Relaxed structures: I41/amd Sn(100) on P63/mmc Cr2AlC(10-10)

6 cells of Sn(100) on 3 of Cr2AlC(10-10), with [012] along [1-210]; the film is strained by −1.0% and −3.3% in the plane and +1.9% along its normal. The learned potential PET-MAD placed the film on the substrate, for up to three pairs of terminations. DFT then relaxed up to 6 Å on each side of the interface, with the rest of the substrate held and the rest of the film rigid, and the same atoms of each slab alone.

The interface (Al30C30Cr60Sn48), relaxed in r2SCAN+rVV10:
168
Lattice="-8.4727 0 0 -2.8242 -12.6033 0 0 0 38.4" pbc="T T F"
Al -8.471 -3.151 7.626
Al -5.647 -3.151 7.626
Al -2.823 -3.151 7.626
Cr -7.059 -5.188 8.517
Cr -4.234 -5.188 8.517
Cr -1.41 -5.188 8.517
Cr -7.06 -1.117 8.519
Cr -4.236 -1.117 8.519
Cr -1.412 -1.117 8.519
C -8.473 -12.517 8.966
C -5.649 -12.517 8.966
C -2.825 -12.517 8.966
C -8.471 -6.388 8.963
C -5.647 -6.388 8.963
C -2.823 -6.388 8.963
Cr -9.884 -11.583 9.914
Cr -7.059 -11.583 9.914
Cr -4.235 -11.583 9.914
Cr -9.883 -7.32 9.915
Cr -7.059 -7.32 9.915
Cr -4.234 -7.32 9.915
Al -7.059 -3.152 9.981
Al -4.235 -3.152 9.981
Al -1.411 -3.152 9.981
Al -8.473 -9.451 10.579
Al -5.649 -9.451 10.579
Al -2.824 -9.451 10.579
Cr -8.472 -5.26 10.703
Cr -5.648 -5.26 10.703
Cr -2.824 -5.26 10.703
Cr -8.469 -1.04 10.704
Cr -5.645 -1.04 10.704
Cr -2.821 -1.04 10.704
C -9.883 -12.565 11.518
C -7.059 -12.565 11.518
C -4.234 -12.565 11.518
C -9.884 -6.341 11.519
C -7.06 -6.341 11.519
C -4.236 -6.341 11.519
Cr -8.472 -11.505 12.341
Cr -5.647 -11.505 12.341
Cr -2.823 -11.505 12.341
Cr -8.471 -7.397 12.34
Cr -5.647 -7.397 12.34
Cr -2.823 -7.397 12.34
Al -8.473 -3.154 12.354
Al -5.649 -3.154 12.354
Al -2.824 -3.154 12.354
Al -9.885 -9.455 13.117
Al -7.061 -9.455 13.117
Al -4.236 -9.455 13.117
Cr -7.059 -5.239 13.14
Cr -4.235 -5.239 13.14
Cr -1.411 -5.239 13.14
Cr -7.058 -1.06 13.137
Cr -4.234 -1.06 13.137
Cr -1.409 -1.06 13.137
C -8.473 -6.302 13.938
C -5.648 -6.302 13.938
C -2.824 -6.302 13.938
C -5.648 0 13.938
C -2.824 0 13.938
C 0 0 13.938
Al -1.423 -3.151 14.745
Cr -9.886 -11.54 14.765
Cr -7.063 -11.544 14.767
Cr -4.24 -11.546 14.767
Cr -9.886 -7.359 14.767
Cr -7.063 -7.367 14.767
Cr -4.236 -7.366 14.766
Al -7.053 -3.151 14.781
Al -4.245 -3.153 14.791
Al -5.653 -9.454 15.548
Al -2.82 -9.455 15.542
Cr -8.474 -1.075 15.55
Al -8.479 -9.455 15.552
Cr -8.475 -5.234 15.559
Cr -5.652 -5.233 15.567
Cr -2.827 -5.234 15.561
Cr -5.651 -1.069 15.568
Cr -2.834 -1.07 15.563
C -7.063 -6.287 16.391
C -4.241 -6.289 16.389
C -1.412 -6.279 16.41
C -7.067 -0.018 16.386
C -4.246 -0.013 16.4
C -1.417 -0.03 16.401
Al -8.521 -3.155 17.149
Cr -8.483 -11.55 17.22
Cr -5.661 -11.553 17.222
Cr -2.829 -11.567 17.198
Cr -8.474 -7.359 17.215
Cr -2.825 -7.358 17.21
Cr -5.649 -7.346 17.208
Al -2.804 -3.154 17.206
Al -5.659 -3.153 17.299
Al -7.068 -9.466 17.943
Al -4.228 -9.465 17.907
Al -9.908 -9.441 17.956
Cr -7.088 -5.252 18.011
Cr -4.227 -5.267 18.025
Cr -1.406 -5.262 18.007
Cr -1.423 -1.055 17.988
Cr -7.086 -1.048 18.005
Cr -4.24 -1.035 18.027
C -8.484 -6.253 18.903
C -2.812 -6.262 18.9
C -5.654 -6.197 18.909
C -8.491 -0.098 18.904
C -5.673 -0.079 18.913
C -2.835 -0.059 18.91
Cr -4.223 -11.552 19.529
Cr -9.934 -11.539 19.511
Cr -7.038 -7.353 19.509
Cr -4.265 -7.386 19.511
Cr -7.097 -11.568 19.637
Cr -9.875 -7.34 19.652
Sn -3.93 -3.167 19.788
Sn -7.657 -3.111 19.758
Al -8.496 -9.487 20.224
Al -5.611 -9.529 20.184
Al -2.858 -9.402 20.274
Sn -3.051 -5.823 21.463
Sn -2.748 -0.514 21.465
Sn -8.046 -5.785 21.586
Sn -1.471 -3.238 21.623
Sn -5.909 -0.194 21.657
Sn -5.598 -7.495 21.907
Sn -2.976 -11.6 21.962
Sn -5.81 -3.147 22.107
Sn -6.946 -10.343 22.424
Sn -9.744 -8.244 22.399
Sn -2.999 -9.84 24.553
Sn -1.674 -3.483 24.622
Sn -9.051 -11.919 24.713
Sn -2.263 -6.601 24.733
Sn -7.752 -5.644 24.705
Sn -4.648 -4.725 24.734
Sn -3.991 -1.499 24.702
Sn -0.625 -0.544 24.671
Sn -5.329 -7.721 24.786
Sn -6.979 -2.675 24.806
Sn -5.734 -11.251 24.899
Sn -8.206 -8.94 24.884
Sn -8.965 -12.099 27.801
Sn -6.141 -10.84 27.797
Sn -2.845 -9.998 27.801
Sn -8.494 -8.74 27.797
Sn -5.199 -7.898 27.801
Sn -2.375 -6.639 27.797
Sn -7.552 -5.797 27.801
Sn -4.729 -4.539 27.797
Sn -1.433 -3.696 27.801
Sn -7.082 -2.438 27.797
Sn -3.787 -1.596 27.801
Sn -0.963 -0.338 27.797
Sn -9.192 -11.897 30.777
Sn -5.915 -11.041 30.773
Sn -3.073 -9.797 30.777
Sn -8.268 -8.941 30.773
Sn -5.426 -7.696 30.777
Sn -2.149 -6.84 30.773
Sn -7.78 -5.596 30.777
Sn -4.503 -4.74 30.773
Sn -1.661 -3.495 30.777
Sn -6.856 -2.639 30.773
Sn -4.014 -1.395 30.777
Sn -0.737 -0.538 30.773

The strained slab of I41/amd Sn(100) alone (Sn48), relaxed in r2SCAN+rVV10:
48
Lattice="-8.4727 0 0 -2.8242 -12.6033 0 0 0 22.4" pbc="T T F"
Sn -9.044 -12.074 6.69
Sn -6.164 -10.87 6.688
Sn -2.925 -9.974 6.689
Sn -8.518 -8.77 6.689
Sn -5.278 -7.872 6.689
Sn -2.398 -6.669 6.688
Sn -7.632 -5.774 6.69
Sn -4.752 -4.568 6.687
Sn -1.513 -3.672 6.691
Sn -7.105 -2.468 6.686
Sn -3.866 -1.571 6.691
Sn -0.987 -0.368 6.687
Sn -9.219 -11.901 9.674
Sn -5.985 -11.042 9.671
Sn -3.099 -9.8 9.673
Sn -8.339 -8.942 9.672
Sn -5.453 -7.701 9.673
Sn -2.219 -6.841 9.671
Sn -7.806 -5.6 9.673
Sn -4.573 -4.74 9.67
Sn -1.687 -3.499 9.674
Sn -6.927 -2.64 9.67
Sn -4.042 -1.399 9.674
Sn -0.808 -0.54 9.671
Sn -9.008 -12.099 12.691
Sn -6.184 -10.841 12.687
Sn -2.889 -9.998 12.691
Sn -8.537 -8.74 12.687
Sn -5.242 -7.898 12.691
Sn -2.418 -6.639 12.687
Sn -7.596 -5.797 12.691
Sn -4.772 -4.539 12.687
Sn -1.476 -3.696 12.691
Sn -7.125 -2.438 12.687
Sn -3.83 -1.596 12.691
Sn -1.006 -0.338 12.687
Sn -9.235 -11.898 15.667
Sn -5.958 -11.041 15.663
Sn -3.116 -9.797 15.667
Sn -8.312 -8.941 15.663
Sn -5.469 -7.696 15.667
Sn -2.192 -6.84 15.663
Sn -7.823 -5.596 15.667
Sn -4.546 -4.74 15.663
Sn -1.704 -3.495 15.667
Sn -6.899 -2.639 15.663
Sn -4.057 -1.395 15.667
Sn -0.78 -0.539 15.663
